Relaxed structures: P4mm PbTiO3(210) on I41/amd Mg2NF(001)

1 cell of PbTiO3(210) on 2 of Mg2NF(001), with [001] along [100]; the film is strained by +0.6% and −4.6% in the plane and +1.7% along its normal. The learned potential PET-MAD placed the film on the substrate, for up to three pairs of terminations. DFT then relaxed up to 6 Å on each side of the interface, with the rest of the substrate held and the rest of the film rigid, and the same atoms of each slab alone.

The interface (16 F, 32 Mg, 16 N, 33 O, 11 Pb and 11 Ti atoms), relaxed in r2SCAN+rVV10:
119
Lattice="4.1561 0 0 0 8.3123 0 0 0 51.84" pbc="T T F"
Mg 2.074 2.078 6.606
Mg 2.074 6.234 6.606
F 4.154 2.078 6.667
F 4.154 6.234 6.667
N 2.074 0 6.936
N 2.074 4.156 6.936
Mg 4.153 4.154 7.194
Mg 4.153 8.31 7.194
Mg 2.076 -0.001 9.033
Mg 2.076 4.155 9.033
N 4.155 0 9.409
N 4.155 4.156 9.409
F 2.077 2.076 9.466
F 2.077 6.233 9.466
Mg 4.154 2.077 9.798
Mg 4.154 6.234 9.798
Mg 0 0 11.54
Mg 0 4.156 11.54
F 2.078 0 11.909
N 0 2.078 11.909
F 2.078 4.156 11.909
N 0 6.234 11.909
Mg 2.078 2.078 12.277
Mg 2.078 6.234 12.277
Mg 0 2.078 14.037
Mg 0 6.234 14.037
F 0 0 14.405
N 2.078 2.078 14.405
F 0 4.156 14.405
N 2.078 6.234 14.405
Mg 2.078 0 14.774
Mg 2.078 4.156 14.774
Mg 2.078 2.078 16.533
Mg 2.078 6.234 16.533
N 2.078 0 16.902
F 0 2.078 16.902
N 2.078 4.156 16.902
F 0 6.234 16.902
Mg 0 0 17.271
Mg 0 4.156 17.271
Mg 2.078 0 19.03
Mg 2.078 4.156 19.03
N 0 0 19.399
F 2.078 2.078 19.399
N 0 4.156 19.399
F 2.078 6.234 19.399
Mg 0 2.078 19.767
Mg 0 6.234 19.767
Mg 4.155 4.176 21.521
Mg 0 8.291 21.566
N 0.003 2.085 21.803
F 2.077 4.215 21.751
F 2.078 8.249 21.859
Mg 2.081 2.094 22.088
N 4.152 6.22 22.11
Mg 2.072 6.211 22.438
Mg 0.008 2.12 23.88
N 2.085 2.136 24.091
Mg 4.141 6.259 24.45
F 0.008 0.07 24.487
F 4.145 4.133 24.768
N 2.074 6.21 24.807
Mg 2.128 0.374 24.923
Mg 2.056 3.868 25.022
O 0.044 6.455 26.658
Ti 1.863 6.62 26.692
O 2.023 2.989 26.835
O 2.098 0.124 26.939
Pb 3.977 4.114 27.736
Ti 1.877 1.7 28.135
O 0.086 1.62 28.322
O 2.153 5.769 28.385
Pb 3.898 7.519 29.298
O 2.215 3.217 29.378
O 2.175 0.663 30.034
O 0.094 4.923 30.148
Ti 1.893 4.9 30.178
Pb 3.825 2.38 30.973
O 2.266 6.554 31.05
O 2.201 4.063 31.892
O 0.106 8.22 31.891
Ti 1.896 8.218 31.893
O 2.249 1.571 32.777
Pb 3.853 5.724 32.778
O 0.106 3.232 33.663
Ti 1.896 3.231 33.664
O 2.201 7.388 33.664
Pb 3.853 0.736 34.549
O 2.249 4.896 34.549
O 2.201 2.4 35.435
O 0.106 6.557 35.434
Ti 1.896 6.556 35.435
Pb 3.853 4.061 36.32
O 2.249 8.221 36.32
O 0.106 1.57 37.206
Ti 1.896 1.569 37.207
O 2.201 5.725 37.207
O 2.249 3.233 38.092
Pb 3.853 7.386 38.092
O 2.201 0.738 38.978
O 0.106 4.895 38.977
Ti 1.896 4.894 38.978
Pb 3.853 2.399 39.863
O 2.249 6.558 39.863
O 0.108 8.199 40.694
Ti 1.872 8.244 40.735
O 2.208 4.107 40.785
O 2.228 1.583 41.54
Pb 3.895 5.689 41.477
O 2.197 7.349 42.468
Ti 1.931 3.052 42.631
O 0.086 3.259 42.683
O 2.16 4.69 43.811
Pb 3.778 0.588 44.093
Ti 1.864 6.551 44.078
O 2.168 2.191 44.213
O 0.039 6.268 44.182
Pb 4.05 4.015 44.888
O 2.207 7.775 45.292

The strained slab of P4mm PbTiO3(210) alone (33 O, 11 Pb and 11 Ti atoms), relaxed in r2SCAN+rVV10:
55
Lattice="4.1561 0 0 0 8.3123 0 0 0 32" pbc="T T F"
O 0.217 6.432 6.508
O 2.02 2.732 6.955
Ti 1.939 6.654 6.953
Pb 3.958 3.89 7.591
O 2.161 8.26 7.603
Ti 1.878 1.691 8.393
O 2.148 5.698 8.447
O 0.06 1.665 8.591
O 2.246 3.24 9.521
Pb 3.866 7.541 9.537
O 2.194 0.713 10.328
O 0.105 4.921 10.268
Ti 1.879 4.874 10.34
Pb 3.834 2.4 11.162
O 2.256 6.561 11.173
O 2.188 4.067 12.08
O 0.093 8.224 12.079
Ti 1.883 8.223 12.081
O 2.236 1.575 12.965
Pb 3.84 5.728 12.966
O 0.093 3.237 13.851
Ti 1.883 3.235 13.852
O 2.188 7.392 13.852
Pb 3.84 0.741 14.737
O 2.236 4.9 14.737
O 2.188 2.405 15.623
O 0.093 6.562 15.622
Ti 1.883 6.56 15.623
Pb 3.84 4.066 16.508
O 2.236 8.225 16.508
O 0.093 1.574 17.394
Ti 1.883 1.573 17.395
O 2.188 5.729 17.395
O 2.236 3.238 18.28
Pb 3.84 7.391 18.28
O 2.188 0.742 19.166
O 0.093 4.899 19.165
Ti 1.883 4.898 19.166
Pb 3.84 2.403 20.051
O 2.236 6.563 20.051
O 0.095 8.203 20.882
Ti 1.859 8.248 20.923
O 2.195 4.112 20.973
O 2.215 1.588 21.728
Pb 3.882 5.693 21.665
O 2.184 7.353 22.655
Ti 1.918 3.056 22.819
O 0.073 3.263 22.871
O 2.147 4.694 23.999
Pb 3.765 0.592 24.281
Ti 1.85 6.556 24.266
O 2.155 2.195 24.401
O 0.026 6.272 24.37
Pb 4.037 4.019 25.076
O 2.194 7.779 25.48

The interface (16 F, 32 Mg, 16 N, 33 O, 11 Pb and 11 Ti atoms), relaxed in r2SCAN+rVV10:
119
Lattice="4.1561 0 0 0 8.3123 0 0 0 51.84" pbc="T T F"
Mg 2.074 2.078 6.563
F 4.154 2.078 6.624
Mg 2.074 6.234 6.563
F 4.154 6.234 6.624
N 2.074 0 6.893
N 2.074 4.156 6.893
Mg 4.153 4.154 7.151
Mg 4.153 8.31 7.151
Mg 2.076 -0.001 8.99
Mg 2.076 4.155 8.99
N 4.155 0 9.366
F 2.077 2.076 9.423
N 4.155 4.156 9.366
F 2.077 6.233 9.423
Mg 4.154 2.077 9.755
Mg 4.154 6.234 9.755
Mg 0 0 11.497
Mg 0 4.156 11.497
F 2.078 0 11.866
N 0 2.078 11.866
F 2.078 4.156 11.866
N 0 6.234 11.866
Mg 2.078 2.078 12.235
Mg 2.078 6.234 12.235
Mg 0 2.078 13.994
Mg 0 6.234 13.994
F 0 0 14.362
N 2.078 2.078 14.362
F 0 4.156 14.362
N 2.078 6.234 14.362
Mg 2.078 0 14.731
Mg 2.078 4.156 14.731
Mg 2.078 2.078 16.49
Mg 2.078 6.234 16.49
N 2.078 0 16.859
F 0 2.078 16.859
N 2.078 4.156 16.859
F 0 6.234 16.859
Mg 0 0 17.228
Mg 0 4.156 17.228
Mg 2.078 0 18.987
Mg 2.078 4.156 18.987
N 0 0 19.356
F 2.078 2.078 19.356
N 0 4.156 19.356
F 2.078 6.234 19.356
Mg 0 2.078 19.724
Mg 0 6.234 19.724
Mg 0 4.173 21.498
Mg 0 8.291 21.537
F 2.079 8.305 21.73
N 4.15 2.112 21.797
N 0.005 6.202 21.869
Mg 2.071 1.99 22.116
F 2.079 4.148 22.123
Mg 2.084 6.315 22.255
F 0.007 0.022 23.663
Mg 4.145 1.992 23.883
F 0.004 4.09 24.16
Mg 2.082 4.155 24.164
Mg 0.008 6.377 24.2
N 2.063 2.021 24.331
N 2.099 6.19 24.483
Mg 1.988 8.308 25.035
O 0.221 7.648 26.044
Pb 2.132 2.815 26.712
Pb 2.006 6.051 27.074
O 2.248 0.559 27.152
O 0.121 4.734 27.416
Ti 4.104 0.336 27.544
O 0.193 2.148 27.876
O 2.287 3.693 29.121
Ti 4.1 3.889 29.052
O 0.165 7.867 29.12
O 0.227 5.34 30.129
Pb 1.938 1.283 30.185
O 0.231 2.787 30.834
Ti 4.056 7.01 30.901
O 2.292 7.064 30.95
Pb 1.893 4.579 31.723
O 0.296 0.372 31.782
O 2.3 2.036 32.649
Ti 4.09 2.034 32.651
O 0.239 6.191 32.65
O 0.286 3.699 33.535
Pb 1.891 7.852 33.535
O 0.239 1.204 34.422
O 2.3 5.361 34.421
Ti 4.09 5.359 34.422
Pb 1.891 2.865 35.307
O 0.286 7.024 35.307
O 2.3 0.373 36.192
Ti 4.09 0.372 36.193
O 0.239 4.529 36.193
O 0.286 2.037 37.078
Pb 1.891 6.19 37.078
O 2.3 3.698 37.964
Ti 4.09 3.697 37.965
O 0.239 7.853 37.965
Pb 1.891 1.202 38.85
O 0.286 5.362 38.849
O 0.239 2.866 39.736
O 2.3 7.023 39.735
Ti 4.09 7.022 39.736
O 0.317 0.372 40.638
Pb 1.882 4.53 40.664
O 2.316 2.008 41.535
Ti 4.085 2.061 41.479
O 0.246 6.217 41.492
O 0.298 3.694 42.292
Pb 1.912 7.7 42.275
O 2.264 5.258 43.227
O 0.199 1.234 43.363
Ti 4.079 5.241 43.428
O 0.202 6.976 44.216
Pb 2.005 3.05 44.252
Ti 4.143 0.276 44.854
O 0.07 4.199 44.868
O 2.417 0.479 45.299

The strained slab of P4mm PbTiO3(210) alone (33 O, 11 Pb and 11 Ti atoms), relaxed in r2SCAN+rVV10:
55
Lattice="4.1561 0 0 0 8.3123 0 0 0 33.6" pbc="T T F"
O 0.089 7.622 7.17
Pb 1.915 6.475 7.524
Pb 1.973 3.038 7.831
O 0.369 4.713 8.452
O 2.176 0.289 8.573
Ti 4.022 0.327 8.675
O 0.165 2.147 8.876
O 2.307 3.633 9.984
Ti 4.148 3.916 10.087
O 0.155 7.943 10.312
Pb 1.922 1.209 11.225
O 0.173 5.346 11.17
O 0.239 2.816 11.876
Ti 4.032 7.018 11.991
O 2.266 7.06 12.061
Pb 1.851 4.556 12.828
O 0.276 0.37 12.901
O 2.295 2.035 13.73
Ti 4.085 2.034 13.732
O 0.233 6.19 13.731
O 0.281 3.698 14.616
Pb 1.885 7.851 14.616
O 0.233 1.203 15.503
O 2.295 5.36 15.502
Ti 4.085 5.359 15.503
Pb 1.885 2.864 16.388
O 0.281 7.023 16.388
O 2.295 0.373 17.273
Ti 4.085 0.371 17.274
O 0.233 4.528 17.274
O 0.281 2.036 18.159
Pb 1.885 6.189 18.159
O 2.295 3.697 19.045
Ti 4.085 3.696 19.046
O 0.233 7.853 19.046
Pb 1.885 1.201 19.931
O 0.281 5.361 19.931
O 0.233 2.865 20.817
O 2.295 7.022 20.816
Ti 4.085 7.021 20.817
O 0.312 0.371 21.719
Pb 1.877 4.529 21.745
O 2.311 2.007 22.616
Ti 4.08 2.06 22.56
O 0.241 6.216 22.573
O 0.292 3.693 23.373
Pb 1.907 7.699 23.356
O 2.259 5.258 24.308
O 0.194 1.233 24.444
Ti 4.073 5.24 24.509
Pb 1.999 3.049 25.334
O 0.196 6.976 25.297
Ti 4.137 0.275 25.936
O 0.065 4.198 25.95
O 2.412 0.479 26.38
